Relaxed structures from a DFT study of interstitial H near the interface of amorphous Al2O3 on amorphous In3GaZn2O8

They can include metastable forms and reference structures, such as a clean host or a free molecule. Learned potentials proposed many of the starting structures, and made any amorphous part.

A periodic cell (Al52Ga10HIn30O158Zn20, charge -1), relaxed in r2SCAN:
271
Lattice="11 0 0 0 11 0 0 0 26.1985" pbc="T T T"
O 7.56 9.495 0.233
O 0.343 10.087 0.195
In 8.217 3.54 0.423
O 5.523 7.184 0.598
In 2.553 3.75 0.656
Zn 3.607 0.337 0.766
Zn 6.979 0.281 0.778
O 9.221 5.213 0.958
Ga 5.723 5.294 1.042
O 5.979 3.197 1.14
In 3.448 7.472 1.099
O 1.304 7.755 1.137
In 9.413 9.124 1.096
O 3.851 5.233 1.414
In 0.094 6.032 1.402
O 9.164 2.226 1.679
Zn 0.044 2.329 1.653
O 3.272 9.683 1.731
O 3.302 2.029 1.889
Zn 1.328 9.729 2
O 1.018 3.941 2.22
O 5.904 0.126 2.377
O 9.482 7.49 2.397
O 0.868 0.74 2.625
O 8.919 10.515 2.601
O 6.546 5.657 2.721
Zn 8.483 5.728 2.701
In 5.342 2.109 2.791
O 3.924 7.281 3.154
Zn 4.159 5.223 3.43
Ga 2.377 1.5 3.455
Zn 8.901 2.703 3.52
O 0.614 6.49 3.562
In 4.286 9.442 3.571
O 0.317 9.39 3.712
Ga 10.331 10.989 3.7
O 7.178 1.964 3.939
O 9.456 4.499 3.964
Ga 10.258 7.715 4.115
In 7.295 10.695 4.112
O 3.679 0.411 4.237
O 4.745 3.545 4.185
O 6.18 8.932 4.164
In 0.683 4.432 4.263
Zn 2.322 7.134 4.324
O 10.082 1.534 4.631
In 6.495 6.907 4.567
O 1.839 2.607 4.821
O 2.688 5.292 4.815
O 8.602 7.14 5.005
O 2.964 8.751 5.226
O 8.985 10.177 5.486
In 6.323 2.919 5.603
O 6.917 5.007 5.642
Zn 1.198 9.411 5.618
O 10.911 7.994 5.91
Zn 4.413 0.464 6.034
O 6.486 0.481 6.02
In 9.016 4.966 6.045
In 3.179 3.892 6.197
O 0.136 4.788 6.24
O 5.24 6.915 6.242
Zn 1.067 1.7 6.355
In 9.062 1.061 6.464
O 4.55 2.332 6.595
O 8.085 2.98 6.781
In 8.999 8.389 6.853
O 1.039 10.801 6.882
Zn 0.499 6.47 7.085
In 3.879 8.139 7.111
Zn 5.958 5.479 7.301
O 10.529 2.153 7.369
O 4.378 10.244 7.581
O 2.147 2.78 7.719
O 9.428 6.371 7.665
O 2.066 7.287 7.772
O 7.263 8.774 7.943
O 4.264 4.64 8.025
In 6.503 10.766 8.042
O 8.408 0.624 8.48
Ga 0.554 10.293 8.55
In 4.028 2.491 8.685
O 10.121 9.128 8.786
In 7.809 2.802 8.881
O 5.975 1.702 9.008
In 0.4 2.873 9.02
O 6.888 4.868 8.959
O 4.528 7.931 9.205
Zn 8.738 5.585 9.273
Zn 2.149 7.488 9.666
O 1.851 9.566 9.701
In 3.964 10.031 9.72
O 0.095 0.722 9.794
O 9.547 3.814 9.824
In 6.619 8.075 9.807
In 4.805 5.314 9.966
O 3.32 1.053 10.088
Ga 10.144 8.064 10.332
O 6.088 10.109 10.268
In 9.105 0.093 10.411
O 1.651 3.572 10.473
O 8.513 7.157 10.481
O 0.478 6.862 10.581
O 4.565 3.35 10.709
Zn 1.673 0.22 10.862
O 7.991 1.845 11.024
Zn 5.974 1.933 11.004
O 3.149 6.339 10.983
O 5.99 6.504 11.246
Ga 2.977 2.721 11.551
O 9.942 9.454 11.633
In 1.414 5.289 11.688
In 9.27 3.236 11.944
O 3.607 9.516 11.919
Zn 7.767 6.442 12.224
In 4.42 7.492 12.278
Zn 5.522 10.348 12.272
O 2.035 1.296 12.378
O 5.314 1.19 12.655
O 10.765 4.463 12.715
O 2.772 4.076 12.826
O 7.827 4.538 12.757
O 6.129 8.646 12.822
O 9.957 1.552 13.334
Ga 9.914 8.793 13.366
In 2.404 9.414 13.636
Ga 0.792 1.404 13.676
O 8.584 7.516 13.655
O 0.605 8.172 13.811
O 3.356 7.541 14.019
O 5.471 3.589 14.237
Ga 5.778 1.683 14.337
Al 7.124 4.19 14.292
Al 0.081 4.256 14.42
Zn 3.677 4.356 14.416
In 7.074 8.742 14.623
O 1.191 10.862 14.589
O 0.933 2.789 14.837
O 1.266 5.459 14.84
O 9.392 9.873 14.846
O 6.437 10.794 14.787
O 7.63 2.512 14.969
Al 0.778 7.096 15.201
In 9.267 0.988 15.297
O 9.603 4.455 15.373
O 7.177 5.562 15.433
O 3.116 9.467 15.69
O 3.98 5.795 15.853
Al 3.651 7.702 15.856
O 5.602 7.707 15.934
H 7.522 2.634 15.957
Al 8.886 5.973 15.998
O 10.165 7.245 15.974
O 5.222 1.583 16.147
O 2.955 3.542 16.308
Al 1.815 10.508 16.281
Al 9.717 8.953 16.387
Al 6.199 0.135 16.51
Al 5.656 5.889 16.451
O 1.96 7.15 16.475
Al 1.234 2.625 16.634
Al 2.24 5.27 16.558
O 8.011 8.498 16.643
O 10.384 2.039 16.784
O 7.926 0.384 16.901
O 2.073 1.114 16.898
O 0.258 9.731 16.955
Al 4.447 2.92 17.053
O 0.605 4.308 17.132
Al 9.787 3.697 17.269
O 5.636 4.23 17.288
O 5.483 9.849 17.431
Al 6.473 8.271 17.521
O 8.822 5.244 17.631
O 7.943 2.926 17.674
O 3.95 7.769 17.905
O 6.56 6.439 17.986
Al 7.205 4.508 18.123
O 2.565 10.239 18.24
Al 7.921 1.318 18.398
O 2.524 5.327 18.361
Al 4.072 9.422 18.384
O 4.112 2.093 18.547
Al 0.808 9.637 18.695
Al 2.488 1.121 18.762
O 1.39 2.591 18.769
Al 2.676 6.985 18.861
Al 1.101 4.418 19.034
O 6.42 0.685 19.12
O 10.096 3.51 19.132
O 1.296 8.023 19.184
O 6.794 8.579 19.267
O 10.11 9.13 19.275
O 9.285 0.947 19.433
O 0.016 5.78 19.444
O 0.757 0.251 19.539
Al 10.834 1.913 19.515
Al 7.176 6.851 19.715
O 7.44 4.755 19.877
Al 9.396 5.058 19.901
Al 10.627 7.462 19.911
Al 5.021 1.594 20.01
O 8.886 6.836 20.031
O 4.496 9.406 20.156
Al 6.335 10.027 20.308
Al 9.439 10.39 20.278
O 3.279 0.899 20.455
O 3.392 6.819 20.497
O 1.818 4.333 20.857
O 5.893 6.431 20.878
O 5.881 2.867 20.988
O 7.927 10.258 21.074
O 0.408 1.955 21.25
Al 6.095 4.671 21.322
Al 4.776 7.796 21.283
O 5.534 0.406 21.369
Al 0.927 0.243 21.465
O 2.016 9.839 21.528
Al 3.737 10.488 21.506
O 9.8 4.672 21.598
Al 2.904 5.537 21.592
O 0.079 7.477 21.629
O 10.38 10.454 21.739
O 6.123 8.822 21.959
Al 1.337 3.144 22.072
O 4.319 4.619 22.181
Al 6.484 1.703 22.326
Al 1.644 8.189 22.376
Al 0.054 5.793 22.501
O 3.581 8.312 22.569
O 8.145 2.328 22.686
Al 7.501 9.61 22.664
O 7.143 4.891 22.825
O 1.839 6.335 22.756
O 2.73 2.47 22.995
Al 8.792 4.155 22.966
O 0.592 4.085 23.319
O 3.94 10.945 23.291
O 1.002 0.47 23.409
Al 10.399 10.024 23.43
O 6.956 0.111 23.541
Al 4.108 3.458 23.509
O 8.927 8.931 23.467
O 5.547 2.435 23.679
O 9.742 5.913 23.736
Al 2.628 0.919 23.875
O 0.704 8.845 23.85
O 4.944 6.447 24.052
Al 6.496 5.787 24.232
Al 4.095 7.922 24.203
Al 8.574 1.601 24.268
Al 9.187 7.405 24.417
Al 5.366 10.816 24.351
O 9.812 0.358 24.555
O 9.323 3.386 24.588
O 7.492 7.143 24.836
O 5.34 9.111 24.81
Al 0.054 3.859 24.969
O 3.969 3.417 25.29
O 2.768 8.06 25.329
Al 0.516 0.619 25.358
O 2.333 0.642 25.547
O 7.438 1.814 25.624
Al 5.651 2.61 25.582
O 6.544 4.625 25.563
Al 0.978 8.437 25.62
O 5.157 0.79 25.812
O 10.221 7.797 25.778
Al 6.508 8.244 25.838
O 0.427 2.337 25.859
O 1.007 4.977 25.943

A periodic cell (Al52Ga10HIn30O158Zn20, charge -1), relaxed in r2SCAN:
271
Lattice="11 0 0 0 11 0 0 0 26.1985" pbc="T T T"
O 7.562 9.483 0.246
O 0.358 10.08 0.207
In 8.224 3.529 0.424
O 5.531 7.167 0.611
In 2.545 3.741 0.657
Zn 3.622 0.33 0.778
Zn 6.991 0.272 0.794
O 9.222 5.206 0.962
Ga 5.72 5.273 1.051
In 3.459 7.462 1.113
In 9.42 9.13 1.106
O 5.971 3.191 1.153
O 1.318 7.745 1.157
O 3.845 5.224 1.418
In 0.093 6.031 1.415
O 9.16 2.223 1.69
Zn 0.04 2.328 1.672
O 3.269 9.68 1.739
O 3.296 2.032 1.887
Zn 1.326 9.731 2.015
O 1.01 3.942 2.238
O 5.895 0.121 2.38
O 9.467 7.488 2.399
O 0.86 0.735 2.641
O 8.903 10.526 2.594
O 6.538 5.647 2.729
Zn 8.471 5.732 2.697
In 5.324 2.107 2.801
O 3.941 7.274 3.169
Ga 2.368 1.511 3.448
Zn 4.134 5.217 3.432
Zn 8.887 2.715 3.523
O 0.6 6.495 3.575
In 4.284 9.461 3.568
O 0.291 9.387 3.707
Ga 10.308 10.988 3.715
O 7.16 1.979 3.94
O 9.436 4.511 3.974
Ga 10.234 7.715 4.114
In 7.28 10.706 4.104
O 3.704 0.452 4.224
O 4.72 3.545 4.193
O 6.163 8.95 4.199
In 0.656 4.441 4.279
Zn 2.317 7.141 4.32
O 10.054 1.539 4.634
In 6.457 6.911 4.557
O 1.821 2.617 4.806
O 2.663 5.299 4.819
O 8.568 7.146 4.996
O 2.948 8.783 5.186
O 8.972 10.185 5.462
In 6.305 2.941 5.605
O 6.876 5.025 5.649
Zn 1.171 9.395 5.618
O 10.873 7.999 5.907
Zn 4.397 0.51 6.031
O 6.512 0.531 6.037
In 8.98 4.996 6.046
In 3.156 3.89 6.186
O 5.206 6.924 6.24
Zn 1.033 1.677 6.302
O 0.099 4.787 6.265
In 8.968 1.074 6.448
O 4.541 2.362 6.62
O 8.064 3.021 6.796
In 8.957 8.411 6.836
O 1.109 10.797 6.867
Zn 0.471 6.486 7.09
In 3.873 8.202 7.067
O 10.504 2.053 7.344
Zn 5.905 5.488 7.304
O 4.364 10.295 7.564
O 2.095 2.779 7.673
O 9.383 6.401 7.66
O 2.066 7.319 7.691
O 7.206 8.808 7.903
O 4.219 4.644 8.064
In 6.462 10.811 8.061
O 8.35 0.666 8.495
Ga 0.521 10.356 8.519
In 3.937 2.524 8.712
O 10.072 9.205 8.727
In 7.749 2.822 8.893
O 5.894 1.757 9.041
In 0.336 2.87 8.962
O 6.846 4.891 8.966
O 4.448 8.014 9.18
Zn 8.71 5.605 9.271
Zn 2.232 7.582 9.576
O 1.817 9.615 9.678
In 3.94 10.087 9.721
O 0.054 0.758 9.788
O 9.519 3.825 9.78
In 6.571 8.1 9.755
In 4.818 5.281 9.992
O 3.279 1.069 10.087
O 1.704 3.576 10.331
O 0.465 6.938 10.33
Ga 10.108 8.135 10.26
O 6.068 10.127 10.262
In 9.064 0.135 10.437
O 8.49 7.213 10.44
Zn 1.629 0.237 10.848
O 4.472 3.383 10.854
O 3.149 6.355 10.95
Zn 5.888 1.939 11.029
O 7.918 1.889 11.004
O 5.964 6.562 11.196
In 1.337 5.358 11.341
Ga 2.856 2.772 11.608
O 9.966 9.453 11.63
In 9.188 3.26 11.942
O 3.609 9.507 11.922
Zn 7.758 6.543 12.195
In 4.421 7.507 12.275
Zn 5.546 10.337 12.286
O 1.954 1.317 12.362
O 10.791 4.495 12.443
O 7.744 4.635 12.607
O 5.262 1.16 12.663
O 6.162 8.632 12.826
O 2.384 4.128 12.92
O 9.912 1.521 13.253
Ga 9.955 8.79 13.369
Ga 0.694 1.286 13.667
O 8.627 7.495 13.684
In 2.437 9.385 13.656
O 0.64 8.131 13.811
Al 0.614 4.248 13.963
O 3.4 7.521 14.042
O 5.314 3.657 14.107
Al 6.973 4.198 14.102
Ga 5.859 1.758 14.276
Zn 3.597 4.454 14.382
O 7.607 2.568 14.521
In 7.116 8.753 14.627
O 1.218 10.812 14.59
O 0.961 2.736 14.732
H 9.301 3.824 14.767
O 9.423 9.896 14.821
O 6.564 10.82 14.756
O 9.84 4.62 14.876
O 1.364 5.471 14.914
In 8.985 1.054 15.193
Al 0.81 7.096 15.242
O 7.188 5.543 15.274
O 3.128 9.457 15.711
Al 8.932 5.941 15.754
O 4.005 5.802 15.894
O 10.174 7.242 15.946
Al 3.682 7.692 15.895
O 5.638 7.703 15.927
O 5.213 1.587 16.057
O 2.938 3.538 16.289
Al 1.817 10.503 16.303
Al 5.721 5.871 16.393
Al 9.736 8.97 16.362
Al 6.19 0.153 16.462
Al 1.159 2.631 16.511
O 1.979 7.152 16.534
O 10.288 2.092 16.615
Al 2.259 5.254 16.603
O 8.029 8.559 16.639
O 7.889 0.405 16.92
O 1.975 1.134 16.919
Al 4.464 2.916 16.996
O 0.277 9.705 16.974
O 0.573 4.24 17.18
O 5.69 4.206 17.217
O 8.828 5.098 17.326
O 5.49 9.861 17.401
Al 9.766 3.566 17.473
Al 6.499 8.276 17.508
O 7.997 2.887 17.912
O 6.634 6.418 17.934
O 3.983 7.776 17.923
Al 7.248 4.476 18.073
O 2.579 10.258 18.233
O 2.523 5.308 18.393
Al 4.094 9.438 18.384
Al 7.917 1.256 18.455
O 4.145 2.076 18.501
Al 0.823 9.627 18.717
Al 2.496 1.142 18.761
O 1.39 2.565 18.901
Al 2.698 6.98 18.861
Al 1.105 4.385 19.066
O 6.422 0.618 19.172
O 1.324 8.016 19.21
O 10.123 3.486 19.258
O 6.795 8.555 19.262
O 10.135 9.102 19.302
O 0.003 5.754 19.446
O 9.32 0.902 19.459
O 0.772 0.214 19.613
Al 10.862 1.875 19.637
Al 7.197 6.818 19.688
O 7.489 4.794 19.84
Al 10.656 7.442 19.926
Al 5.038 1.58 19.995
Al 9.413 5.051 20.015
O 8.908 6.828 20.047
O 4.51 9.405 20.164
Al 6.352 10.008 20.32
Al 9.469 10.351 20.311
O 3.323 0.898 20.437
O 3.403 6.805 20.505
O 1.808 4.338 20.905
O 5.905 6.417 20.862
O 5.908 2.867 20.968
O 7.947 10.225 21.091
Al 6.103 4.669 21.321
Al 4.789 7.786 21.279
O 5.549 0.404 21.404
O 0.407 1.916 21.356
Al 0.933 0.203 21.53
Al 3.768 10.501 21.514
Al 2.917 5.534 21.614
O 0.116 7.438 21.647
O 2.054 9.835 21.572
O 9.821 4.656 21.677
O 10.39 10.409 21.787
O 6.135 8.807 21.969
Al 1.358 3.132 22.112
O 4.334 4.604 22.185
Al 6.486 1.707 22.322
Al 1.673 8.17 22.402
Al 0.094 5.776 22.567
O 3.604 8.279 22.582
O 8.149 2.308 22.698
Al 7.515 9.586 22.68
O 7.156 4.88 22.827
O 1.875 6.323 22.805
O 2.753 2.441 23.009
Al 8.787 4.111 23.003
O 3.958 10.926 23.314
O 0.63 4.074 23.365
O 1.018 0.432 23.464
Al 4.119 3.448 23.52
O 8.931 8.899 23.498
Al 10.402 9.986 23.477
O 6.994 0.095 23.572
O 5.562 2.43 23.685
O 9.787 5.896 23.803
Al 2.649 0.898 23.906
O 0.714 8.81 23.873
O 4.954 6.419 24.074
Al 6.508 5.767 24.244
Al 4.111 7.899 24.216
Al 8.546 1.538 24.276
Al 5.389 10.797 24.364
Al 9.2 7.381 24.457
O 9.814 0.333 24.581
O 9.323 3.358 24.608
O 5.361 9.09 24.815
O 7.503 7.114 24.861
Al 0.046 3.857 24.997
O 3.975 3.408 25.298
O 2.787 8.055 25.346
Al 0.527 0.615 25.375
O 2.344 0.653 25.578
O 7.437 1.798 25.645
Al 5.654 2.601 25.594
O 6.551 4.598 25.568
Al 0.996 8.425 25.642
O 5.164 0.778 25.818
O 10.232 7.795 25.811
O 0.431 2.334 25.882
Al 6.519 8.224 25.853
O 1.006 4.976 25.964

A periodic cell (Al52Ga10HIn30O158Zn20, charge -1), relaxed in r2SCAN:
271
Lattice="11 0 0 0 11 0 0 0 26.1985" pbc="T T T"
O 7.543 9.488 0.246
O 0.32 10.079 0.197
In 8.195 3.533 0.435
O 5.501 7.176 0.591
In 2.536 3.758 0.669
Zn 3.581 0.35 0.775
Zn 6.959 0.279 0.779
O 9.207 5.212 0.945
Ga 5.709 5.291 1.047
In 3.432 7.477 1.106
O 1.291 7.753 1.141
In 9.399 9.119 1.115
O 5.956 3.2 1.151
O 3.837 5.24 1.419
In 0.084 6.026 1.413
O 9.152 2.225 1.68
Zn 0.035 2.311 1.672
O 3.265 9.689 1.731
O 3.297 2.041 1.894
Zn 1.321 9.738 2.002
O 1 3.941 2.222
O 5.899 0.133 2.382
O 9.487 7.48 2.41
O 0.873 0.731 2.632
O 8.928 10.52 2.607
O 6.542 5.671 2.719
Zn 8.48 5.725 2.696
In 5.327 2.115 2.812
O 3.939 7.302 3.15
Zn 4.188 5.259 3.431
Ga 2.376 1.495 3.456
Zn 8.915 2.725 3.519
O 0.639 6.498 3.565
In 4.312 9.462 3.557
O 0.335 9.384 3.713
Ga 10.321 10.966 3.75
O 7.185 1.986 3.921
O 9.474 4.522 3.962
Ga 10.285 7.716 4.122
O 6.21 8.948 4.147
In 7.313 10.717 4.104
O 3.717 0.441 4.229
O 4.767 3.582 4.198
In 0.709 4.443 4.269
Zn 2.346 7.159 4.335
O 10.11 1.564 4.609
In 6.531 6.936 4.573
O 1.873 2.624 4.813
O 2.711 5.317 4.812
O 8.635 7.172 5.026
O 3.012 8.775 5.227
O 9.06 10.208 5.451
In 6.373 2.948 5.597
O 6.953 5.036 5.633
Zn 1.242 9.42 5.617
O 10.958 8.007 5.914
Zn 4.463 0.474 6.028
O 6.545 0.489 6.009
In 9.056 5.006 6.045
In 3.25 3.904 6.157
O 0.17 4.813 6.243
O 5.294 6.965 6.261
In 9.121 1.092 6.45
Zn 1.14 1.71 6.357
O 4.605 2.344 6.575
O 8.148 3.009 6.751
In 9.058 8.418 6.869
O 1.126 10.816 6.878
Zn 0.563 6.49 7.089
In 3.938 8.195 7.131
Zn 6.012 5.518 7.296
O 10.598 2.162 7.362
O 4.433 10.281 7.585
O 2.212 2.817 7.696
O 9.491 6.406 7.667
O 2.124 7.331 7.772
O 4.328 4.665 8.01
O 7.332 8.792 7.971
In 6.567 10.783 8.032
O 8.48 0.639 8.451
Ga 0.657 10.319 8.555
In 4.092 2.532 8.663
O 10.205 9.174 8.788
O 6.041 1.741 8.937
In 7.877 2.826 8.85
O 6.965 4.875 8.929
In 0.481 2.912 8.997
Zn 8.78 5.633 9.264
O 4.585 8.021 9.254
Zn 2.25 7.537 9.663
O 1.947 9.612 9.724
O 0.188 0.762 9.785
O 9.627 3.855 9.766
In 4.073 10.093 9.767
In 6.69 8.182 9.885
In 4.916 5.305 9.954
O 3.408 1.096 10.065
Ga 10.225 8.098 10.324
O 6.184 10.235 10.254
In 9.198 0.132 10.38
O 1.755 3.57 10.462
O 8.592 7.204 10.473
O 0.574 6.92 10.587
O 4.676 3.357 10.696
Zn 1.762 0.288 10.855
Zn 6.038 1.78 10.922
O 8.057 1.861 10.949
O 3.233 6.338 10.957
O 6.068 6.514 11.202
Ga 3.112 2.76 11.55
In 1.49 5.302 11.635
O 10.008 9.504 11.614
In 9.325 3.274 11.851
O 3.681 9.574 11.983
Zn 7.84 6.452 12.19
In 4.483 7.528 12.215
O 2.226 1.32 12.386
O 5.326 1.306 12.649
O 10.852 4.467 12.634
Zn 5.5 10.404 12.63
O 7.934 4.585 12.69
O 6.228 8.629 12.69
O 2.84 4.111 12.842
O 10.125 1.527 13.057
Ga 9.933 8.874 13.349
Ga 0.92 1.436 13.597
O 8.648 7.563 13.629
In 2.407 9.377 13.623
O 0.594 8.196 13.86
O 3.429 7.515 13.997
Ga 5.845 2.057 14.206
Zn 3.886 4.657 14.246
O 5.674 3.904 14.255
Al 7.506 4.217 14.35
Al 0.035 4.275 14.35
O 1.206 10.879 14.541
O 7.675 2.394 14.649
In 7.058 8.605 14.585
O 6.215 10.531 14.655
O 0.807 2.775 14.822
O 9.401 9.974 14.827
O 1.179 5.461 14.889
In 9.345 1.123 14.993
O 9.428 4.494 15.095
Al 0.724 7.111 15.239
O 7.234 5.674 15.44
O 3.104 9.465 15.679
O 5.078 1.635 15.909
O 3.98 5.793 15.867
Al 3.647 7.7 15.859
Al 8.918 5.935 16.027
O 10.11 7.27 16.021
O 5.592 7.708 15.953
Al 5.843 0.071 16.245
Al 1.778 10.502 16.245
O 2.859 3.537 16.344
H 7.477 1.577 16.38
Al 5.692 5.872 16.418
Al 9.689 9.012 16.356
Al 2.222 5.252 16.521
O 1.957 7.149 16.458
Al 1.173 2.625 16.608
O 10.249 1.982 16.723
O 7.976 8.702 16.672
O 7.535 0.665 16.758
O 1.999 1.103 16.883
O 0.245 9.722 16.941
Al 4.39 2.92 16.988
O 0.448 4.24 17.137
O 5.621 4.21 17.264
Al 9.694 3.544 17.436
O 5.405 9.886 17.431
Al 6.455 8.313 17.519
O 8.807 5.133 17.6
O 7.907 2.886 17.882
O 3.925 7.759 17.915
O 6.578 6.439 17.973
Al 7.16 4.482 18.149
O 2.533 10.232 18.236
O 2.433 5.31 18.332
Al 4.032 9.406 18.419
Al 7.792 1.266 18.488
O 4.13 2.016 18.473
Al 2.462 1.102 18.734
Al 0.78 9.615 18.687
O 1.34 2.551 18.774
Al 2.643 6.958 18.85
Al 1.036 4.382 19.03
O 6.375 0.589 19.232
O 10.069 3.447 19.233
O 1.265 7.996 19.169
O 6.742 8.579 19.273
O 10.084 9.094 19.27
O 9.246 0.847 19.372
O 10.955 5.744 19.442
O 0.722 0.21 19.564
Al 10.808 1.843 19.561
Al 7.136 6.846 19.713
O 7.406 4.765 19.895
Al 10.6 7.433 19.907
Al 4.974 1.562 20.016
Al 9.349 5.041 19.951
O 8.849 6.826 20.03
O 4.451 9.389 20.184
Al 9.402 10.326 20.294
O 3.253 0.892 20.431
Al 6.29 10.002 20.361
O 3.35 6.788 20.489
O 1.776 4.303 20.853
O 5.849 6.42 20.875
O 5.848 2.848 20.974
O 7.896 10.229 21.108
O 0.373 1.913 21.282
Al 6.054 4.66 21.331
Al 4.73 7.775 21.293
O 5.467 0.392 21.426
Al 0.889 0.203 21.494
O 1.995 9.823 21.542
Al 3.705 10.491 21.525
O 9.762 4.663 21.632
Al 2.861 5.511 21.589
O 0.056 7.45 21.625
O 10.345 10.415 21.753
O 6.088 8.803 21.972
Al 1.302 3.122 22.081
O 4.281 4.597 22.177
Al 6.441 1.691 22.337
Al 1.616 8.164 22.388
Al 0.025 5.776 22.527
O 3.543 8.279 22.578
O 8.105 2.312 22.69
Al 7.465 9.587 22.699
O 7.107 4.88 22.828
O 1.808 6.307 22.762
O 2.699 2.447 22.999
Al 8.748 4.132 22.985
O 0.564 4.065 23.329
O 3.889 10.917 23.321
O 0.968 0.438 23.428
Al 4.07 3.447 23.518
O 8.897 8.911 23.491
Al 10.367 10.003 23.453
O 6.927 0.098 23.562
O 5.513 2.43 23.684
O 9.725 5.901 23.766
Al 2.588 0.906 23.898
O 0.671 8.816 23.856
O 4.916 6.431 24.045
Al 6.468 5.777 24.24
Al 4.074 7.909 24.211
Al 8.536 1.583 24.276
Al 9.164 7.388 24.445
Al 5.331 10.808 24.364
O 9.776 0.344 24.564
O 9.287 3.371 24.592
O 7.465 7.13 24.845
O 5.326 9.099 24.81
Al 0.02 3.854 24.983
O 3.94 3.415 25.296
O 2.748 8.059 25.332
Al 0.477 0.615 25.377
O 2.293 0.655 25.569
O 7.407 1.809 25.634
Al 5.624 2.613 25.593
O 6.519 4.609 25.563
Al 0.957 8.428 25.63
O 5.127 0.79 25.818
O 10.199 7.791 25.797
Al 6.492 8.24 25.848
O 0.381 2.331 25.868
O 0.987 4.972 25.944
